Relaxed structures from a DFT study of Te(tBu)2 adsorbed on α-cristobalite SiO2(101) with 4.9 single silanols per nm²

They can include metastable forms and reference structures, such as a clean host or a free molecule. Learned potentials proposed many of the starting structures, and made any amorphous part.

A slab (C8H34O64Si32Te), relaxed in r2SCAN+rVV10 with the first 40 atoms held:
139
Lattice="12.8567 0 0 -2.0524 12.6918 0 0 0 32" pbc="T T F"
H 7.08 2.814 5
H 3.353 5.987 5
H -0.375 9.16 5
H 8.755 12.333 5
H 1.73 0.184 5.474
H 10.859 3.357 5.474
H 7.132 6.53 5.474
H 3.405 9.703 5.474
O 5.86 1.102 6.332
O 2.133 4.275 6.332
O 11.262 7.448 6.332
O 7.535 10.621 6.332
Si 6.589 2.542 6.355
Si 2.862 5.715 6.355
Si -0.866 8.888 6.355
Si 8.264 12.061 6.355
Si 2.254 0.294 6.843
O 9.267 0.518 6.773
Si 11.383 3.467 6.843
O 5.539 3.691 6.773
Si 7.656 6.64 6.843
O 1.812 6.864 6.773
Si 3.929 9.813 6.843
O 10.941 10.037 6.773
O 0 2.816 6.898
O 9.129 5.989 6.898
O 5.402 9.162 6.898
O 1.675 12.335 6.898
Si 5.232 0.017 7.345
O 2.383 1.84 7.29
Si 1.505 3.19 7.345
O 11.512 5.013 7.29
Si 10.634 6.363 7.345
O 7.785 8.186 7.29
Si 6.907 9.536 7.345
O 4.058 11.358 7.29
O 7.806 2.577 7.414
O 4.078 5.75 7.414
O 0.351 8.923 7.414
O 9.48 12.096 7.414
Si 9.102 1.722 7.84
O 10.41 2.669 7.867
Si 5.379 4.891 7.851
O 6.679 5.85 7.863
Si 1.65 8.064 7.855
O 2.953 9.019 7.864
Si 10.779 11.239 7.855
O -0.774 12.192 7.864
O 5.251 0.643 8.832
O 1.553 3.811 8.833
O 10.67 7.01 8.822
O 6.918 10.165 8.833
O 8.85 1.155 9.326
O 5.214 4.293 9.341
O 1.454 7.49 9.354
O 10.578 10.683 9.36
O 9.256 5.299 10.21
Si 4.599 0.385 10.283
O 0.161 2.125 10.277
Si 0.929 3.55 10.295
Si 10.017 6.728 10.263
O 5.477 8.51 10.273
Si 6.268 9.92 10.288
O 1.766 11.656 10.258
O 3.585 1.589 10.639
O -0.11 4.744 10.622
O 8.98 7.91 10.625
O 5.269 11.131 10.653
Si 9.413 1.334 10.825
O 10.876 0.669 10.922
Si 5.709 4.514 10.868
Si 1.948 7.673 10.888
Si 11.063 10.856 10.896
O 7.185 3.899 11.114
O 3.418 7.048 11.098
O -0.32 10.238 11.1
O 5.827 6.083 11.216
Si 12.377 1.095 11.346
O 9.568 2.886 11.253
O 2.056 9.235 11.287
O -1.691 12.405 11.347
O 5.763 0.389 11.404
O 2.084 3.573 11.422
Si 8.732 4.267 11.351
O 11.178 6.734 11.389
Si 4.958 7.435 11.378
O 7.445 9.918 11.401
Si 1.221 10.612 11.378
O 8.387 0.578 11.817
Si 3.419 2.723 11.793
O 4.671 3.745 11.83
Si -0.356 5.874 11.754
O 0.906 6.88 11.843
Si 8.757 9.046 11.758
O 10.029 10.04 11.839
Si 5.056 12.276 11.78
O 12.436 1.846 12.79
O 8.96 4.961 12.814
O 5.118 8.04 12.873
O 1.371 11.294 12.852
H 9.879 4.969 13.122
O -0.714 5.15 13.172
H 6.016 8.165 13.199
O 8.444 8.338 13.193
H 2.252 11.281 13.245
H 3.021 1.122 13.287
O 3.297 2.043 13.255
H -0.337 4.272 13.308
H 8.707 7.415 13.285
O 4.784 11.656 13.254
H 11.888 1.389 13.464
H 5.551 11.415 13.789
H 8.179 2.119 13.869
H 10.999 11.434 14.317
H 10.434 3.07 14.473
H 9.922 10.084 14.71
Te 8.13 12.577 14.661
C 8.011 1.935 14.931
H 7.298 1.114 15.027
C 10.522 10.891 15.136
H 7.549 2.837 15.35
C 10.256 2.846 15.526
H 0.207 0.834 15.747
C 9.31 1.662 15.679
H -1.543 10.433 15.739
H 11.219 2.68 16.011
H 9.798 3.731 15.984
C 9.699 11.811 16.03
C 12.616 0.254 16.556
H 8.461 10.198 16.791
C 9.028 1.36 17.142
H -1.476 12.517 17.149
H 12.064 0.932 17.207
C 9.068 11.022 17.168
H 8.373 0.495 17.256
H 8.524 2.226 17.588
H 9.94 1.183 17.713
H 9.864 10.598 17.792
H 8.441 11.645 17.805

A slab (C8H34O64Si32Te), relaxed in r2SCAN+rVV10 with the first 40 atoms held:
139
Lattice="12.8567 0 0 -2.0524 12.6918 0 0 0 32" pbc="T T F"
H 7.08 2.814 5
H 3.353 5.987 5
H -0.375 9.16 5
H 8.755 12.333 5
H 1.73 0.184 5.474
H 10.859 3.357 5.474
H 7.132 6.53 5.474
H 3.405 9.703 5.474
O 5.86 1.102 6.332
O 2.133 4.275 6.332
O 11.262 7.448 6.332
O 7.535 10.621 6.332
Si 6.589 2.542 6.355
Si 2.862 5.715 6.355
Si -0.866 8.888 6.355
Si 8.264 12.061 6.355
Si 2.254 0.294 6.843
O 9.267 0.518 6.773
Si 11.383 3.467 6.843
O 5.539 3.691 6.773
Si 7.656 6.64 6.843
O 1.812 6.864 6.773
Si 3.929 9.813 6.843
O 10.941 10.037 6.773
O 0 2.816 6.898
O 9.129 5.989 6.898
O 5.402 9.162 6.898
O 1.675 12.335 6.898
Si 5.232 0.017 7.345
O 2.383 1.84 7.29
Si 1.505 3.19 7.345
O 11.512 5.013 7.29
Si 10.634 6.363 7.345
O 7.785 8.186 7.29
Si 6.907 9.536 7.345
O 4.058 11.358 7.29
O 7.806 2.577 7.414
O 4.078 5.75 7.414
O 0.351 8.923 7.414
O 9.48 12.096 7.414
Si 9.101 1.722 7.84
O 10.41 2.669 7.867
Si 5.38 4.891 7.851
O 6.679 5.85 7.863
Si 1.65 8.064 7.855
O 2.953 9.018 7.864
Si 10.779 11.239 7.854
O -0.774 12.192 7.865
O 5.25 0.643 8.832
O 1.553 3.811 8.833
O 10.671 7.01 8.821
O 6.919 10.165 8.833
O 8.849 1.154 9.326
O 5.214 4.295 9.341
O 1.452 7.49 9.354
O 10.579 10.683 9.36
O 9.26 5.295 10.209
Si 4.601 0.384 10.283
O 0.164 2.122 10.275
Si 0.93 3.548 10.294
Si 10.019 6.725 10.262
O 5.477 8.508 10.272
Si 6.269 9.918 10.288
O 1.77 11.654 10.261
O 3.586 1.587 10.641
O -0.112 4.74 10.622
O 8.979 7.905 10.623
O 5.271 11.13 10.656
Si 9.414 1.331 10.825
O 10.877 0.667 10.919
Si 5.71 4.514 10.868
Si 1.947 7.67 10.888
Si 11.064 10.854 10.896
O 7.186 3.9 11.113
O 3.418 7.046 11.094
O -0.318 10.239 11.1
O 5.827 6.082 11.219
Si 12.378 1.094 11.344
O 9.568 2.883 11.254
O 2.056 9.231 11.289
O -1.691 12.402 11.35
O 5.767 0.392 11.403
O 2.085 3.572 11.421
Si 8.734 4.265 11.351
O 11.18 6.734 11.388
Si 4.957 7.435 11.377
O 7.446 9.913 11.401
Si 1.224 10.61 11.38
O 8.391 0.574 11.82
Si 3.42 2.723 11.793
O 4.672 3.743 11.829
Si -0.356 5.871 11.754
O 0.907 6.875 11.843
Si 8.759 9.042 11.757
O 10.031 10.035 11.837
Si 5.058 12.276 11.782
O 12.435 1.848 12.786
O 8.963 4.958 12.814
O 5.114 8.042 12.871
O 1.374 11.29 12.855
H 9.883 4.966 13.12
O -0.717 5.146 13.17
H 6.011 8.163 13.202
O 8.45 8.334 13.193
H 2.257 11.283 13.244
H 3.016 1.127 13.29
O 3.299 2.045 13.256
H -0.344 4.265 13.304
H 8.712 7.41 13.284
O 4.776 11.658 13.255
H 11.892 1.388 13.462
H 5.536 11.392 13.786
H 8.17 2.084 13.915
H -1.837 11.419 14.302
H 10.433 3.065 14.457
H 9.934 10.08 14.709
Te 8.156 12.575 14.678
C 8.027 1.913 14.983
H 7.327 1.086 15.107
C 10.547 10.881 15.127
H 7.567 2.815 15.401
C 10.278 2.851 15.517
H 0.255 0.826 15.708
C 9.347 1.661 15.704
H -1.514 10.417 15.722
H 11.252 2.697 15.982
H 9.823 3.738 15.973
C 9.743 11.813 16.027
C 12.675 0.255 16.529
H 8.513 10.208 16.818
H -1.409 12.518 17.112
H 12.138 0.941 17.184
C 9.103 1.371 17.175
C 9.127 11.034 17.18
H 8.459 0.501 17.314
H 8.602 2.237 17.625
H 10.03 1.209 17.726
H 9.931 10.613 17.795
H 8.511 11.663 17.822

A slab (C8H34O64Si32Te), relaxed in r2SCAN+rVV10 with the first 40 atoms held:
139
Lattice="12.8567 0 0 -2.0524 12.6918 0 0 0 32" pbc="T T F"
H 7.08 2.814 5
H 3.353 5.987 5
H -0.375 9.16 5
H 8.755 12.333 5
H 1.73 0.184 5.474
H 10.859 3.357 5.474
H 7.132 6.53 5.474
H 3.405 9.703 5.474
O 5.86 1.102 6.332
O 2.133 4.275 6.332
O 11.262 7.448 6.332
O 7.535 10.621 6.332
Si 6.589 2.542 6.355
Si 2.862 5.715 6.355
Si -0.866 8.888 6.355
Si 8.264 12.061 6.355
Si 2.254 0.294 6.843
O 9.267 0.518 6.773
Si 11.383 3.467 6.843
O 5.539 3.691 6.773
Si 7.656 6.64 6.843
O 1.812 6.864 6.773
Si 3.929 9.813 6.843
O 10.941 10.037 6.773
O 0 2.816 6.898
O 9.129 5.989 6.898
O 5.402 9.162 6.898
O 1.675 12.335 6.898
Si 5.232 0.017 7.345
O 2.383 1.84 7.29
Si 1.505 3.19 7.345
O 11.512 5.013 7.29
Si 10.634 6.363 7.345
O 7.785 8.186 7.29
Si 6.907 9.536 7.345
O 4.058 11.358 7.29
O 7.806 2.577 7.414
O 4.078 5.75 7.414
O 0.351 8.923 7.414
O 9.48 12.096 7.414
Si 1.646 8.064 7.848
Si 9.105 1.718 7.855
O 10.408 2.673 7.864
Si 5.378 4.895 7.856
O 6.682 5.847 7.863
O 2.953 9.015 7.866
Si 10.782 11.239 7.853
O -0.774 12.196 7.862
O 5.25 0.649 8.829
O 1.54 3.83 8.823
O 10.646 7.004 8.823
O 6.941 10.152 8.834
O 1.403 7.484 9.335
O 8.906 1.152 9.356
O 5.189 4.354 9.369
O 10.607 10.678 9.356
O 0.06 2.151 10.199
Si 0.848 3.565 10.248
O 9.184 5.335 10.23
O 5.455 8.501 10.24
O 1.767 11.65 10.246
Si 4.59 0.383 10.272
Si 9.969 6.755 10.262
Si 6.274 9.901 10.28
O 3.56 1.581 10.616
O -0.182 4.763 10.573
O 8.959 7.961 10.609
O 5.266 11.126 10.592
Si 9.369 1.356 10.896
Si 5.634 4.55 10.916
Si 1.898 7.661 10.863
Si 11.065 10.89 10.897
O 3.369 7.026 11.034
O 10.848 0.759 11.135
O 7.107 3.949 11.173
O -0.321 10.282 11.161
O 9.472 2.922 11.281
O 2.03 9.218 11.272
O -1.677 12.457 11.283
O 5.75 0.405 11.399
Si 12.394 1.139 11.361
O 1.993 3.568 11.392
Si 8.661 4.313 11.383
O 5.723 6.103 11.361
O 11.136 6.754 11.382
Si 4.884 7.488 11.372
O 7.419 9.9 11.419
Si 1.235 10.619 11.388
Si 3.322 2.716 11.747
Si -0.412 5.876 11.727
O 8.329 0.557 11.843
O 4.579 3.727 11.829
O 0.862 6.867 11.824
Si 8.768 9.074 11.781
O 10.001 10.12 11.827
Si 5.022 12.23 11.75
O -0.245 1.878 12.804
O 8.894 5.019 12.835
O 5.026 8.307 12.76
O 1.49 11.297 12.85
O -0.75 5.122 13.135
H 9.81 5.066 13.142
H 0.652 1.823 13.163
O 2.993 2.009 13.18
H -0.518 4.185 13.189
H 8.464 7.421 13.241
O 8.659 8.364 13.228
H 2.406 11.268 13.163
O 4.683 11.479 13.155
H 3.343 1.122 13.323
H 5.022 10.579 13.253
H 3.167 5.739 13.492
H 4.995 7.866 13.643
H 2.459 8.145 14.006
H 1.599 5.209 14.098
H 6.6 5.463 14.088
H 5.193 4.404 14.249
C 2.631 5.429 14.391
H 0.915 7.574 14.647
C 6.107 4.738 14.736
H 6.774 3.872 14.822
H 3.073 4.502 14.758
C 1.958 7.787 14.908
C 2.602 6.516 15.452
H 1.958 8.592 15.647
Te 4.65 7.165 15.998
C 5.851 5.308 16.122
H 7.647 6.546 16.14
H 0.832 5.782 16.414
H 4.235 3.923 16.583
C 7.159 5.781 16.748
C 1.861 6.04 16.694
H 7.843 4.928 16.818
C 5.166 4.288 17.018
H 5.829 3.423 17.139
H 2.321 5.153 17.131
H 1.82 6.816 17.459
H 7.01 6.179 17.753
H 4.953 4.694 18.008

A slab (C8H34O64Si32Te), relaxed in r2SCAN+rVV10 with the first 40 atoms held:
139
Lattice="12.8567 0 0 -2.0524 12.6918 0 0 0 32" pbc="T T F"
H 7.08 2.814 5
H 3.353 5.987 5
H -0.375 9.16 5
H 8.755 12.333 5
H 1.73 0.184 5.474
H 10.859 3.357 5.474
H 7.132 6.53 5.474
H 3.405 9.703 5.474
O 5.86 1.102 6.332
O 2.133 4.275 6.332
O 11.262 7.448 6.332
O 7.535 10.621 6.332
Si 6.589 2.542 6.355
Si 2.862 5.715 6.355
Si -0.866 8.888 6.355
Si 8.264 12.061 6.355
Si 2.254 0.294 6.843
O 9.267 0.518 6.773
Si 11.383 3.467 6.843
O 5.539 3.691 6.773
Si 7.656 6.64 6.843
O 1.812 6.864 6.773
Si 3.929 9.813 6.843
O 10.941 10.037 6.773
O 0 2.816 6.898
O 9.129 5.989 6.898
O 5.402 9.162 6.898
O 1.675 12.335 6.898
Si 5.232 0.017 7.345
O 2.383 1.84 7.29
Si 1.505 3.19 7.345
O 11.512 5.013 7.29
Si 10.634 6.363 7.345
O 7.785 8.186 7.29
Si 6.907 9.536 7.345
O 4.058 11.358 7.29
O 7.806 2.577 7.414
O 4.078 5.75 7.414
O 0.351 8.923 7.414
O 9.48 12.096 7.414
Si 10.781 11.24 7.85
Si 9.104 1.718 7.854
O 10.407 2.673 7.864
Si 5.376 4.893 7.854
O 6.681 5.844 7.865
Si 1.649 8.066 7.851
O 2.954 9.017 7.865
O -0.773 12.194 7.863
O 5.282 0.662 8.82
O 1.537 3.829 8.825
O 10.632 6.983 8.837
O 6.939 10.154 8.832
O 1.431 7.503 9.349
O 8.91 1.141 9.352
O 5.156 4.34 9.357
O 10.596 10.676 9.351
Si 4.606 0.373 10.248
O 0.044 2.165 10.202
O 1.794 11.635 10.181
Si 0.855 3.566 10.256
O 9.192 5.339 10.302
Si 9.985 6.754 10.298
O 5.509 8.467 10.259
Si 6.288 9.89 10.281
O 3.557 1.555 10.577
O -0.148 4.779 10.604
O 5.254 11.093 10.6
O 8.988 7.973 10.65
Si 9.376 1.342 10.891
Si 5.629 4.499 10.898
Si 1.927 7.686 10.879
Si 11.082 10.898 10.88
O 10.854 0.739 11.13
O 7.102 3.881 11.094
O 3.394 7.049 11.072
O -0.301 10.285 11.113
O 9.479 2.905 11.28
O 2.056 9.245 11.291
Si 1.248 10.64 11.345
O -1.654 12.465 11.257
O 5.749 0.385 11.392
Si 12.396 1.135 11.355
O 2.007 3.536 11.393
Si 8.634 4.278 11.4
O 5.727 6.046 11.361
O 11.165 6.753 11.404
Si 4.928 7.453 11.385
O 7.441 9.924 11.41
Si 3.328 2.666 11.732
Si 5.023 12.215 11.745
O 8.334 0.534 11.831
O 4.59 3.671 11.826
Si -0.374 5.891 11.76
O 0.891 6.899 11.84
Si 8.79 9.11 11.798
O 10.042 10.13 11.837
O -0.24 1.851 12.808
O 5.146 8.245 12.784
O 1.471 11.395 12.781
O 8.731 4.911 12.89
O 3.013 1.901 13.14
H 2.37 11.338 13.136
H 3.257 0.967 13.18
H 0.657 1.789 13.162
H -0.458 4.218 13.24
H 9.604 5.14 13.228
O -0.65 5.162 13.187
O 4.684 11.474 13.158
O 8.685 8.473 13.278
H 5.058 10.59 13.266
H 3.059 5.577 13.542
H 7.954 7.874 13.45
H 4.938 7.825 13.654
H 2.816 9.086 13.987
H 5.431 4.859 14.213
H 1.727 7.716 14.199
H 2.43 4.088 14.26
C 2.696 5.131 14.47
C 2.069 8.646 14.65
H 1.211 9.328 14.69
H 1.778 5.642 14.761
H 4.766 3.377 14.899
C 5.011 4.422 15.12
C 3.743 5.14 15.569
H 5.779 4.429 15.897
Te 4.446 7.195 16.006
H 3.893 10.221 15.984
C 2.618 8.45 16.054
H 2.923 3.464 16.623
H 1.18 6.902 16.58
C 3.115 9.779 16.612
H 2.277 10.484 16.641
C 3.198 4.503 16.841
C 1.571 7.842 16.972
H 0.726 8.536 17.051
H 2.307 5.014 17.207
H 3.942 4.498 17.638
H 3.506 9.676 17.626
H 1.962 7.666 17.975
